Relaxed crystal structures

RbRhSe2 (R-3m), relaxed in r2SCAN+rVV10:
{"group": "R-3m", "cell": {"a": 3.861, "c": 21.994}, "sites": [["Rb", "3a", 0, 0, 0], ["Rh", "3b", 0, 0, 0.5], ["Se", "6c", 0, 0, 0.2212]]}

YAuSe2 (R-3m), relaxed in r2SCAN+rVV10:
{"group": "R-3m", "cell": {"a": 4.207, "c": 23.297}, "sites": [["Au", "3a", 0, 0, 0], ["Y", "3b", 0, 0, 0.5], ["Se", "6c", 0, 0, 0.1028]]}

AuAlS2 (R-3m), relaxed in r2SCAN+rVV10:
{"group": "R-3m", "cell": {"a": 3.518, "c": 21.414}, "sites": [["Au", "3a", 0, 0, 0], ["Al", "3b", 0, 0, 0.5], ["S", "6c", 0, 0, 0.1072]]}

AuAlSe2 (R-3m), relaxed in r2SCAN+rVV10:
{"group": "R-3m", "cell": {"a": 3.723, "c": 22.528}, "sites": [["Au", "3a", 0, 0, 0], ["Al", "3b", 0, 0, 0.5], ["Se", "6c", 0, 0, 0.1069]]}

CsRbAu2 (R-3m), relaxed in r2SCAN+rVV10:
{"group": "R-3m", "cell": {"a": 4.936, "c": 24.228}, "sites": [["Cs", "3a", 0, 0, 0], ["Rb", "3b", 0, 0, 0.5], ["Au", "6c", 0, 0, 0.2457]]}

AuInS2 (R-3m), relaxed in r2SCAN+rVV10:
{"group": "R-3m", "cell": {"a": 3.846, "c": 21.926}, "sites": [["Au", "3a", 0, 0, 0], ["In", "3b", 0, 0, 0.5], ["S", "6c", 0, 0, 0.1039]]}

AuGaS2 (R-3m), relaxed in r2SCAN+rVV10:
{"group": "R-3m", "cell": {"a": 3.576, "c": 21.49}, "sites": [["Au", "3a", 0, 0, 0], ["Ga", "3b", 0, 0, 0.5], ["S", "6c", 0, 0, 0.1064]]}

BaSnS2 (R-3m), relaxed in r2SCAN+rVV10:
{"group": "R-3m", "cell": {"a": 4.331, "c": 21.126}, "sites": [["Ba", "3a", 0, 0, 0], ["Sn", "3b", 0, 0, 0.5], ["S", "6c", 0, 0, 0.2441]]}

RbIrS2 (R-3m), relaxed in r2SCAN+rVV10:
{"group": "R-3m", "cell": {"a": 3.716, "c": 20.818}, "sites": [["Rb", "3a", 0, 0, 0], ["Ir", "3b", 0, 0, 0.5], ["S", "6c", 0, 0, 0.2197]]}

AgAlS2 (R-3m), relaxed in r2SCAN+rVV10:
{"group": "R-3m", "cell": {"a": 3.509, "c": 21.828}, "sites": [["Ag", "3a", 0, 0, 0], ["Al", "3b", 0, 0, 0.5], ["S", "6c", 0, 0, 0.1078]]}
